Relaxed surfaces of HfTi2ZnGa6Al2 (P4/mmm)

Miller indices refer to the conventional cell with roughly a = 4.0 Å, c = 11.8 Å. A slab's termination, or an adsorbate's site, needn't be the most stable one. Unless it was free, the lattice is the bulk crystal's, which may come from another functional.

A (113) slab (8 Al, 24 Ga, 4 Hf, 8 Ti and 4 Zn atoms), relaxed in RPBE:
48
Lattice="5.7625 0 0 2.8812 14.7777 0 0 0 22.062" pbc="T T F"
Ga 1.448 7.227 7.235
Ga 4.314 7.227 7.235
Zn 2.881 9.767 7.175
Ga 4.309 12.229 7.239
Ga 7.216 12.229 7.239
Ga 1.435 2.337 7.312
Ga 4.327 2.337 7.312
Al 5.762 4.765 7.39
Al 5.762 14.646 7.39
Hf 5.762 9.739 7.59
Ti 2.881 4.771 7.71
Ti 2.881 14.679 7.709
Ga 1.449 0.655 9.84
Ga 4.313 0.655 9.84
Al 2.881 3.057 9.826
Ga 1.427 5.543 9.836
Ga 4.335 5.543 9.836
Zn 5.762 7.96 9.757
Ga 4.314 10.554 9.805
Ga 7.211 10.554 9.805
Al 2.881 12.931 9.782
Hf 2.881 8.047 9.898
Ti 5.762 3.08 10.011
Ti 5.762 12.984 9.985
Ti 2.881 1.404 12.077
Ti 2.881 11.308 12.051
Hf 5.762 6.341 12.164
Ga 4.309 8.845 12.226
Ga 7.216 8.845 12.226
Al 5.762 11.331 12.236
Ga 4.331 13.733 12.222
Ga 7.194 13.733 12.222
Al 5.762 1.457 12.28
Ga 1.433 3.833 12.257
Ga 4.33 3.833 12.257
Zn 2.881 6.427 12.305
Ti 5.762 9.617 14.352
Ti 2.881 14.487 14.352
Hf 2.881 4.649 14.472
Al 2.881 9.623 14.672
Ga 4.317 12.051 14.75
Ga 7.208 12.051 14.75
Al 5.762 14.52 14.672
Ga 1.428 2.159 14.823
Ga 4.334 2.159 14.823
Ga 1.433 7.161 14.827
Ga 4.33 7.161 14.827
Zn 5.762 4.621 14.887

A (113) slab with H added as an adsorbate (16 Al, 48 Ga, 1 H, 8 Hf, 16 Ti and 8 Zn atoms), relaxed in RPBE with the first 48 atoms held:
97
Lattice="11.5249 0 0 2.8812 14.7777 0 0 0 22.062" pbc="T T F"
Zn 2.881 9.767 5.925
Zn 8.644 9.767 5.925
Ga 1.448 7.227 5.985
Ga 4.314 7.227 5.985
Ga 7.211 7.227 5.985
Ga 10.077 7.227 5.985
Ga 4.309 12.229 5.989
Ga 7.216 12.229 5.989
Ga 10.072 12.229 5.989
Ga 12.978 12.229 5.989
Ga 1.435 2.337 6.062
Ga 4.327 2.337 6.062
Ga 7.198 2.337 6.062
Ga 10.09 2.337 6.062
Al 5.762 4.765 6.14
Al 11.525 4.765 6.14
Al 5.762 14.646 6.14
Al 11.525 14.646 6.14
Hf 5.762 9.739 6.34
Hf 11.525 9.739 6.34
Ti 2.881 4.771 6.46
Ti 8.644 4.771 6.46
Ti 2.881 14.679 6.459
Ti 8.644 14.679 6.459
Zn 5.762 7.96 8.507
Zn 11.525 7.96 8.507
Al 2.881 12.931 8.532
Al 8.644 12.931 8.532
Ga 1.449 0.655 8.59
Ga 4.313 0.655 8.59
Ga 7.212 0.655 8.59
Ga 10.076 0.655 8.59
Al 2.881 3.057 8.576
Al 8.644 3.057 8.576
Ga 1.427 5.543 8.586
Ga 4.335 5.543 8.586
Ga 7.19 5.543 8.586
Ga 10.097 5.543 8.586
Hf 2.881 8.047 8.648
Hf 8.644 8.047 8.648
Ga 4.314 10.554 8.555
Ga 7.211 10.554 8.555
Ga 10.076 10.554 8.555
Ga 12.973 10.554 8.555
Ti 5.762 12.984 8.735
Ti 11.525 12.984 8.735
Ti 5.762 3.08 8.761
Ti 11.525 3.08 8.761
Ti 2.877 1.395 10.82
Ti 8.639 1.415 10.834
Ti 2.876 11.317 10.796
Ti 8.644 11.301 10.799
Hf 5.745 6.34 10.932
Hf 11.511 6.344 10.913
Ga 4.309 8.869 10.944
Al 5.766 1.44 11.017
Al 11.524 1.461 11.028
Ga 1.461 3.842 11.011
Ga 4.347 3.817 11.038
Ga 7.21 3.839 10.98
Ga 10.103 3.834 11.002
Zn 2.854 6.396 11.035
Zn 8.629 6.423 11.05
Ga 7.215 8.844 10.976
Ga 10.066 8.844 10.973
Ga 12.983 8.84 10.985
Al 5.758 11.338 10.977
Al 11.522 11.33 10.982
Ga 4.324 13.739 10.963
Ga 7.197 13.725 10.958
Ga 10.095 13.733 10.965
Ga 12.955 13.742 10.965
Ti 5.755 9.641 13.093
Ti 11.511 9.617 13.102
Ti 2.875 14.498 13.096
Ti 8.64 14.465 13.089
Hf 8.654 4.648 13.211
Hf 2.939 4.665 13.28
Ga 4.283 7.309 13.408
Al 8.634 9.62 13.426
Al 2.849 9.679 13.417
Al 5.751 14.489 13.406
Al 11.523 14.525 13.426
Ga 4.299 2.058 13.521
Ga 10.068 12.049 13.5
Ga 4.302 12.062 13.503
Ga 7.203 12.052 13.495
Ga 12.954 12.073 13.5
Ga 7.186 2.135 13.56
Ga 1.444 2.173 13.557
Ga 10.096 2.164 13.587
Zn 5.875 4.564 13.621
Zn 11.547 4.62 13.633
Ga 1.421 7.17 13.629
Ga 7.177 7.158 13.586
Ga 10.09 7.167 13.576
H 4.453 4.999 14.533

A (113) slab with H added as an adsorbate (16 Al, 48 Ga, 1 H, 8 Hf, 16 Ti and 8 Zn atoms), relaxed in RPBE with the first 48 atoms held:
97
Lattice="11.5249 0 0 2.8812 14.7777 0 0 0 22.062" pbc="T T F"
Zn 2.881 9.767 5.925
Zn 8.644 9.767 5.925
Ga 1.448 7.227 5.985
Ga 4.314 7.227 5.985
Ga 7.211 7.227 5.985
Ga 10.077 7.227 5.985
Ga 4.309 12.229 5.989
Ga 7.216 12.229 5.989
Ga 10.072 12.229 5.989
Ga 12.978 12.229 5.989
Ga 1.435 2.337 6.062
Ga 4.327 2.337 6.062
Ga 7.198 2.337 6.062
Ga 10.09 2.337 6.062
Al 5.762 4.765 6.14
Al 11.525 4.765 6.14
Al 5.762 14.646 6.14
Al 11.525 14.646 6.14
Hf 5.762 9.739 6.34
Hf 11.525 9.739 6.34
Ti 2.881 4.771 6.46
Ti 8.644 4.771 6.46
Ti 2.881 14.679 6.459
Ti 8.644 14.679 6.459
Zn 5.762 7.96 8.507
Zn 11.525 7.96 8.507
Al 2.881 12.931 8.532
Al 8.644 12.931 8.532
Ga 1.449 0.655 8.59
Ga 4.313 0.655 8.59
Ga 7.212 0.655 8.59
Ga 10.076 0.655 8.59
Al 2.881 3.057 8.576
Al 8.644 3.057 8.576
Ga 1.427 5.543 8.586
Ga 4.335 5.543 8.586
Ga 7.19 5.543 8.586
Ga 10.097 5.543 8.586
Hf 2.881 8.047 8.648
Hf 8.644 8.047 8.648
Ga 4.314 10.554 8.555
Ga 7.211 10.554 8.555
Ga 10.076 10.554 8.555
Ga 12.973 10.554 8.555
Ti 5.762 12.984 8.735
Ti 11.525 12.984 8.735
Ti 5.762 3.08 8.761
Ti 11.525 3.08 8.761
Ti 8.642 1.41 10.832
Ti 2.877 11.298 10.799
Ti 8.645 11.307 10.806
Ti 2.864 1.401 10.853
Hf 5.759 6.335 10.913
Hf 11.519 6.349 10.91
Ga 7.22 13.731 10.935
Al 11.515 1.449 11.026
Al 5.757 1.456 11.03
Ga 4.324 3.829 11.009
Ga 7.195 3.833 10.999
Ga 10.095 3.835 11.015
Ga 1.436 3.861 10.971
Zn 2.876 6.426 11.045
Zn 8.638 6.425 11.049
Ga 4.309 8.837 10.965
Ga 7.215 8.842 10.97
Ga 10.07 8.848 10.969
Ga 12.975 8.845 10.971
Al 5.764 11.323 10.978
Al 11.524 11.335 10.982
Ga 4.336 13.728 10.979
Ga 10.099 13.739 10.971
Ga 12.969 13.742 10.979
Ti 5.759 9.604 13.094
Ti 11.521 9.626 13.098
Ti 2.924 14.494 13.142
Ti 8.639 14.479 13.1
Hf 2.871 4.664 13.217
Hf 8.627 4.653 13.218
Al 5.825 14.464 13.343
Al 2.875 9.611 13.41
Al 8.642 9.623 13.421
Al 11.532 14.531 13.431
Ga 1.357 2.312 13.463
Ga 4.307 11.991 13.472
Ga 7.203 12.033 13.501
Ga 10.077 12.059 13.505
Ga 12.979 12.068 13.503
Ga 4.297 2.154 13.584
Ga 7.171 2.161 13.571
Ga 10.055 2.175 13.601
Zn 5.753 4.609 13.612
Zn 11.486 4.694 13.637
Ga 1.42 7.177 13.587
Ga 4.323 7.168 13.565
Ga 7.181 7.161 13.579
Ga 10.078 7.176 13.575
H 1.514 0.257 14.273

A (113) slab with H added as an adsorbate (16 Al, 48 Ga, 1 H, 8 Hf, 16 Ti and 8 Zn atoms), relaxed in RPBE with the first 48 atoms held:
97
Lattice="11.5249 0 0 2.8812 14.7777 0 0 0 22.062" pbc="T T F"
Zn 2.881 9.767 5.925
Zn 8.644 9.767 5.925
Ga 1.448 7.227 5.985
Ga 4.314 7.227 5.985
Ga 7.211 7.227 5.985
Ga 10.077 7.227 5.985
Ga 4.309 12.229 5.989
Ga 7.216 12.229 5.989
Ga 10.072 12.229 5.989
Ga 12.978 12.229 5.989
Ga 1.435 2.337 6.062
Ga 4.327 2.337 6.062
Ga 7.198 2.337 6.062
Ga 10.09 2.337 6.062
Al 5.762 4.765 6.14
Al 11.525 4.765 6.14
Al 5.762 14.646 6.14
Al 11.525 14.646 6.14
Hf 5.762 9.739 6.34
Hf 11.525 9.739 6.34
Ti 2.881 4.771 6.46
Ti 8.644 4.771 6.46
Ti 2.881 14.679 6.459
Ti 8.644 14.679 6.459
Zn 5.762 7.96 8.507
Zn 11.525 7.96 8.507
Al 2.881 12.931 8.532
Al 8.644 12.931 8.532
Ga 1.449 0.655 8.59
Ga 4.313 0.655 8.59
Ga 7.212 0.655 8.59
Ga 10.076 0.655 8.59
Al 2.881 3.057 8.576
Al 8.644 3.057 8.576
Ga 1.427 5.543 8.586
Ga 4.335 5.543 8.586
Ga 7.19 5.543 8.586
Ga 10.097 5.543 8.586
Hf 2.881 8.047 8.648
Hf 8.644 8.047 8.648
Ga 4.314 10.554 8.555
Ga 7.211 10.554 8.555
Ga 10.076 10.554 8.555
Ga 12.973 10.554 8.555
Ti 5.762 12.984 8.735
Ti 11.525 12.984 8.735
Ti 5.762 3.08 8.761
Ti 11.525 3.08 8.761
Ti 2.879 1.401 10.823
Ti 8.642 1.41 10.824
Ti 2.879 11.305 10.812
Ti 8.641 11.309 10.801
Hf 5.754 6.333 10.931
Hf 11.532 6.333 10.931
Ga 4.325 8.87 10.94
Ga 12.962 8.869 10.943
Al 5.758 1.457 11.027
Al 11.525 1.456 11.027
Ga 1.445 3.834 10.992
Ga 4.316 3.833 10.994
Ga 7.197 3.833 10.994
Ga 10.089 3.831 10.995
Zn 8.642 6.423 11.045
Ga 7.216 8.843 10.977
Ga 10.069 8.843 10.975
Al 5.762 11.339 10.981
Al 11.52 11.338 10.981
Ga 4.328 13.737 10.97
Ga 7.195 13.739 10.967
Ga 10.091 13.74 10.969
Ga 12.956 13.737 10.968
Zn 2.88 6.469 11.065
Ti 5.76 9.63 13.103
Ti 11.521 9.628 13.102
Ti 2.877 14.486 13.099
Ti 8.638 14.488 13.098
Hf 8.642 4.645 13.208
Hf 2.879 4.698 13.221
Al 2.878 9.626 13.399
Al 8.641 9.636 13.421
Al 5.759 14.532 13.424
Al 11.522 14.526 13.423
Ga 4.455 7.213 13.491
Ga 12.821 7.208 13.502
Ga 4.309 12.063 13.506
Ga 7.204 12.066 13.5
Ga 10.07 12.062 13.501
Ga 12.968 12.063 13.5
Ga 1.433 2.168 13.565
Ga 4.32 2.166 13.571
Ga 7.194 2.153 13.569
Ga 10.086 2.151 13.579
Zn 5.778 4.575 13.586
Zn 11.509 4.575 13.587
Ga 7.229 7.16 13.596
Ga 10.049 7.163 13.586
H 2.892 6.388 14.356

A (113) slab with N added as an adsorbate (16 Al, 48 Ga, 8 Hf, 1 N, 16 Ti and 8 Zn atoms), relaxed in RPBE with the first 48 atoms held:
97
Lattice="11.5249 0 0 2.8812 14.7777 0 0 0 22.062" pbc="T T F"
Zn 2.881 9.767 5.925
Zn 8.644 9.767 5.925
Ga 1.448 7.227 5.985
Ga 4.314 7.227 5.985
Ga 7.211 7.227 5.985
Ga 10.077 7.227 5.985
Ga 4.309 12.229 5.989
Ga 7.216 12.229 5.989
Ga 10.072 12.229 5.989
Ga 12.978 12.229 5.989
Ga 1.435 2.337 6.062
Ga 4.327 2.337 6.062
Ga 7.198 2.337 6.062
Ga 10.09 2.337 6.062
Al 5.762 4.765 6.14
Al 11.525 4.765 6.14
Al 5.762 14.646 6.14
Al 11.525 14.646 6.14
Hf 5.762 9.739 6.34
Hf 11.525 9.739 6.34
Ti 2.881 4.771 6.46
Ti 8.644 4.771 6.46
Ti 2.881 14.679 6.459
Ti 8.644 14.679 6.459
Zn 5.762 7.96 8.507
Zn 11.525 7.96 8.507
Al 2.881 12.931 8.532
Al 8.644 12.931 8.532
Ga 1.449 0.655 8.59
Ga 4.313 0.655 8.59
Ga 7.212 0.655 8.59
Ga 10.076 0.655 8.59
Al 2.881 3.057 8.576
Al 8.644 3.057 8.576
Ga 1.427 5.543 8.586
Ga 4.335 5.543 8.586
Ga 7.19 5.543 8.586
Ga 10.097 5.543 8.586
Hf 2.881 8.047 8.648
Hf 8.644 8.047 8.648
Ga 4.314 10.554 8.555
Ga 7.211 10.554 8.555
Ga 10.076 10.554 8.555
Ga 12.973 10.554 8.555
Ti 5.762 12.984 8.735
Ti 11.525 12.984 8.735
Ti 5.762 3.08 8.761
Ti 11.525 3.08 8.761
Ti 2.881 1.413 10.823
Ti 8.64 1.405 10.833
Ti 2.899 11.288 10.833
Ti 8.641 11.314 10.806
Hf 11.515 6.337 10.909
Hf 5.757 6.367 10.949
Ga 4.334 8.862 10.921
Al 5.757 1.454 11.035
Al 11.522 1.456 11.022
Ga 1.433 3.838 10.981
Ga 4.326 3.843 11.006
Ga 7.181 3.831 10.99
Ga 10.084 3.832 10.994
Zn 8.647 6.412 11.026
Ga 10.064 8.845 10.973
Ga 12.99 8.833 10.998
Ga 7.232 8.866 10.969
Al 5.776 11.33 10.976
Al 11.531 11.325 10.997
Ga 4.329 13.746 10.955
Ga 7.188 13.732 10.976
Ga 10.092 13.737 10.973
Ga 12.956 13.729 10.964
Zn 2.871 6.432 11.066
Ti 11.493 9.6 13.121
Ti 2.856 14.502 13.091
Ti 8.638 14.474 13.107
Hf 2.835 4.61 13.221
Hf 8.632 4.623 13.196
Ti 5.646 9.545 13.218
Ga 7.271 7.141 13.441
Al 8.629 9.631 13.45
Ga 4.305 12.148 13.35
Al 5.762 14.531 13.416
Al 11.509 14.523 13.427
Ga 10.049 12.044 13.499
Ga 12.939 12.078 13.547
Ga 1.401 2.139 13.569
Ga 4.31 2.135 13.58
Ga 7.179 2.147 13.582
Ga 10.071 2.145 13.574
Zn 5.752 4.55 13.639
Zn 11.491 4.572 13.623
Ga 12.846 7.101 13.588
Ga 10.059 7.153 13.56
Al 2.693 9.627 13.558
Ga 7.192 12.046 13.563
Ga 4.211 6.954 13.699
N 4.264 8.86 14.253

A (113) slab with N added as an adsorbate (16 Al, 48 Ga, 8 Hf, 1 N, 16 Ti and 8 Zn atoms), relaxed in RPBE with the first 48 atoms held:
97
Lattice="11.5249 0 0 2.8812 14.7777 0 0 0 22.062" pbc="T T F"
Zn 2.881 9.767 5.925
Zn 8.644 9.767 5.925
Ga 1.448 7.227 5.985
Ga 4.314 7.227 5.985
Ga 7.211 7.227 5.985
Ga 10.077 7.227 5.985
Ga 4.309 12.229 5.989
Ga 7.216 12.229 5.989
Ga 10.072 12.229 5.989
Ga 12.978 12.229 5.989
Ga 1.435 2.337 6.062
Ga 4.327 2.337 6.062
Ga 7.198 2.337 6.062
Ga 10.09 2.337 6.062
Al 5.762 4.765 6.14
Al 11.525 4.765 6.14
Al 5.762 14.646 6.14
Al 11.525 14.646 6.14
Hf 5.762 9.739 6.34
Hf 11.525 9.739 6.34
Ti 2.881 4.771 6.46
Ti 8.644 4.771 6.46
Ti 2.881 14.679 6.459
Ti 8.644 14.679 6.459
Zn 5.762 7.96 8.507
Zn 11.525 7.96 8.507
Al 2.881 12.931 8.532
Al 8.644 12.931 8.532
Ga 1.449 0.655 8.59
Ga 4.313 0.655 8.59
Ga 7.212 0.655 8.59
Ga 10.076 0.655 8.59
Al 2.881 3.057 8.576
Al 8.644 3.057 8.576
Ga 1.427 5.543 8.586
Ga 4.335 5.543 8.586
Ga 7.19 5.543 8.586
Ga 10.097 5.543 8.586
Hf 2.881 8.047 8.648
Hf 8.644 8.047 8.648
Ga 4.314 10.554 8.555
Ga 7.211 10.554 8.555
Ga 10.076 10.554 8.555
Ga 12.973 10.554 8.555
Ti 5.762 12.984 8.735
Ti 11.525 12.984 8.735
Ti 5.762 3.08 8.761
Ti 11.525 3.08 8.761
Ti 2.897 1.417 10.835
Ti 8.643 1.413 10.813
Ti 2.879 11.294 10.783
Ti 8.637 11.321 10.815
Hf 5.766 6.347 10.902
Hf 11.525 6.329 10.929
Al 5.771 1.457 11.016
Ga 1.434 3.832 10.997
Ga 4.332 3.844 10.996
Ga 7.187 3.845 10.99
Ga 10.081 3.834 10.993
Zn 2.882 6.418 11.039
Zn 8.644 6.433 11.043
Ga 4.302 8.825 10.966
Ga 7.219 8.849 10.968
Ga 10.075 8.849 10.971
Ga 12.972 8.842 10.98
Al 5.754 11.317 10.966
Al 11.534 11.345 11
Ga 4.341 13.746 11.032
Ga 7.192 13.74 10.966
Ga 10.107 13.742 10.978
Ga 12.972 13.739 10.991
Al 11.53 1.449 11.067
Ti 5.752 9.594 13.085
Ti 11.512 9.618 13.109
Ti 8.644 14.491 13.099
Hf 2.886 4.667 13.214
Hf 8.628 4.673 13.199
Ti 2.987 14.544 13.286
Al 2.862 9.601 13.404
Al 8.637 9.624 13.425
Ga 4.301 11.945 13.407
Al 11.527 14.53 13.441
Ga 4.383 2.202 13.524
Ga 10.009 2.184 13.509
Ga 7.193 12.04 13.499
Ga 10.072 12.062 13.507
Ga 12.966 12.057 13.548
Ga 7.199 2.172 13.552
Zn 5.766 4.634 13.621
Zn 11.489 4.633 13.6
Ga 1.421 7.169 13.59
Ga 4.33 7.172 13.574
Ga 7.18 7.162 13.576
Ga 10.084 7.177 13.582
Al 5.888 14.493 13.573
Ga 1.491 2.339 13.796
N 1.461 0.448 14.364
